Relaxed structures from a DFT study of Al(CH3)Cp adsorbed on Al/Ir-terminated IrAl(110)

They can include metastable forms and reference structures, such as a clean host or a free molecule. Learned potentials proposed many of the starting structures, and made any amorphous part.

A slab (Al33C6H8Ir32), relaxed in rev-vdW-DF2 with the first 32 atoms held:
79
Lattice="10.4141 0 0 -3.4714 9.8185 0 0 0 25" pbc="T T F"
Ir 0.868 1.227 6
Al 3.471 1.227 6
Ir 6.075 1.227 6
Al 8.678 1.227 6
Al 0 3.682 6
Ir 2.603 3.682 6
Al 5.207 3.682 6
Ir 7.81 3.682 6
Ir -0.868 6.136 6
Al 1.736 6.136 6
Ir 4.339 6.136 6
Al 6.943 6.136 6
Al -1.736 8.591 6
Ir 0.868 8.591 6
Al 3.471 8.591 6
Ir 6.075 8.591 6
Al 0 0 8.126
Ir 2.603 0 8.126
Al 5.207 0 8.126
Ir 7.81 0 8.126
Ir -0.868 2.455 8.126
Al 1.736 2.455 8.126
Ir 4.339 2.455 8.126
Al 6.943 2.455 8.126
Al -1.736 4.909 8.126
Ir 0.868 4.909 8.126
Al 3.471 4.909 8.126
Ir 6.075 4.909 8.126
Ir -2.603 7.364 8.126
Al 0 7.364 8.126
Ir 2.603 7.364 8.126
Al 5.207 7.364 8.126
Al 3.469 1.218 10.24
Ir 6.099 1.207 10.236
Ir 0.844 1.255 10.221
Ir 2.61 3.676 10.2
Ir 7.838 3.665 10.236
Ir -0.865 6.134 10.197
Ir 4.347 6.133 10.2
Al 6.951 6.141 10.24
Ir 0.871 8.589 10.197
Ir 6.041 8.605 10.22
Al 8.682 1.225 10.292
Al 0.012 3.694 10.302
Al 5.207 3.682 10.299
Al 1.736 6.136 10.254
Al -1.731 8.588 10.276
Al 3.464 8.575 10.301
Ir 2.625 0.035 12.268
Ir 4.325 2.439 12.326
Ir 6.085 4.927 12.326
Ir 0.885 4.96 12.29
Ir 2.562 7.33 12.289
Ir 7.785 7.332 12.268
Ir 7.854 0.013 12.419
Ir 9.548 2.41 12.42
Al -3.393 9.763 12.383
Al 1.765 2.505 12.492
Al 6.941 2.455 12.45
Al -1.728 4.917 12.473
Al 3.465 4.914 12.485
Al 5.169 7.319 12.492
Al -0.031 7.386 12.533
Al 1.731 9.808 12.473
Al 5.507 3.469 14.33
C 8.748 0.257 14.441
C 9.616 1.484 14.441
C 7.368 0.693 14.475
C 8.744 2.64 14.475
C 7.305 2.198 14.671
H 0.177 1.466 14.931
H 5.619 9.162 14.931
H 6.607 0.069 14.95
H 9.079 3.566 14.951
H 7.018 2.401 15.724
C 4.851 3.929 16.123
H 3.97 4.587 16.056
H 4.553 3.029 16.685
H 5.619 4.458 16.711

A slab (Al33C6H8Ir32), relaxed in rev-vdW-DF2 with the first 32 atoms held:
79
Lattice="10.4141 0 0 -3.4714 9.8185 0 0 0 25" pbc="T T F"
Ir 0.868 1.227 6
Al 3.471 1.227 6
Ir 6.075 1.227 6
Al 8.678 1.227 6
Al 0 3.682 6
Ir 2.603 3.682 6
Al 5.207 3.682 6
Ir 7.81 3.682 6
Ir -0.868 6.136 6
Al 1.736 6.136 6
Ir 4.339 6.136 6
Al 6.943 6.136 6
Al -1.736 8.591 6
Ir 0.868 8.591 6
Al 3.471 8.591 6
Ir 6.075 8.591 6
Al 0 0 8.126
Ir 2.603 0 8.126
Al 5.207 0 8.126
Ir 7.81 0 8.126
Ir -0.868 2.455 8.126
Al 1.736 2.455 8.126
Ir 4.339 2.455 8.126
Al 6.943 2.455 8.126
Al -1.736 4.909 8.126
Ir 0.868 4.909 8.126
Al 3.471 4.909 8.126
Ir 6.075 4.909 8.126
Ir -2.603 7.364 8.126
Al 0 7.364 8.126
Ir 2.603 7.364 8.126
Al 5.207 7.364 8.126
Ir 0.844 1.245 10.205
Ir 6.101 1.208 10.221
Ir 2.607 3.683 10.197
Ir 7.835 3.665 10.205
Ir -0.868 6.14 10.197
Ir 4.336 6.136 10.191
Ir 0.868 8.588 10.19
Ir 6.048 8.609 10.221
Al 3.467 1.226 10.27
Al 8.672 1.218 10.316
Al 0.014 3.702 10.277
Al 5.214 3.679 10.274
Al 1.734 6.135 10.259
Al 6.943 6.132 10.27
Al -1.741 8.597 10.274
Al 3.467 8.585 10.307
Ir 2.596 0.002 12.276
Ir 4.347 2.446 12.275
Ir 0.89 4.941 12.278
Ir 6.078 4.903 12.276
Ir 2.572 7.32 12.279
Ir 7.799 7.368 12.275
Ir -0.846 2.485 12.362
Al 5.198 7.319 12.438
Al 1.696 9.795 12.437
Ir 4.331 9.806 12.416
Al 0.024 0.024 12.5
Al 1.754 2.454 12.485
Al 6.957 2.485 12.5
Al -1.743 4.927 12.483
Al 3.485 4.891 12.54
Al -0.022 7.37 12.54
H 3.574 8.724 14.647
Al -0.742 2.652 14.735
C 4.197 9.617 14.776
H 6.084 1.355 15.168
H 6.202 8.668 15.178
C 7.113 1.023 15.303
C 5.535 9.52 15.308
H 1.192 3.891 15.85
H -0.251 4.904 15.841
C 0.102 3.875 16.024
C 9.281 0.837 16.067
C 8.082 1.675 16.064
H -0.247 0.989 16.686
H 7.918 2.562 16.677
H -0.075 3.631 17.082
